Relaxed structures: CdSe/MgSe on MgSe(001)

Each layer is strained to the substrate's lattice, and an alloy is one quasirandom cell.

A superlattice of the two layers (Cd6Mg6Se12), relaxed in r2SCAN:
24
Lattice="4.196 0 0 0 4.196 0 0 0 36.9151" pbc="T T T"
Cd 0 0 0.799
Se 2.098 0 2.398
Cd 2.098 2.098 3.997
Se 0 2.098 5.596
Cd 0 0 7.195
Se 2.098 0 8.795
Cd 2.098 2.098 10.395
Se 0 2.098 11.995
Cd 0 0 13.596
Se 2.098 0 15.197
Cd 2.098 2.098 16.799
Se 0 2.098 18.408
Mg 0 0 19.872
Se 2.098 0 21.351
Mg 2.098 2.098 22.831
Se 0 2.098 24.309
Mg 0 0 25.787
Se 2.098 0 27.264
Mg 2.098 2.098 28.741
Se 0 2.098 30.217
Mg 0 0 31.693
Se 2.098 0 33.169
Mg 2.098 2.098 34.644
Se 0 2.098 36.106
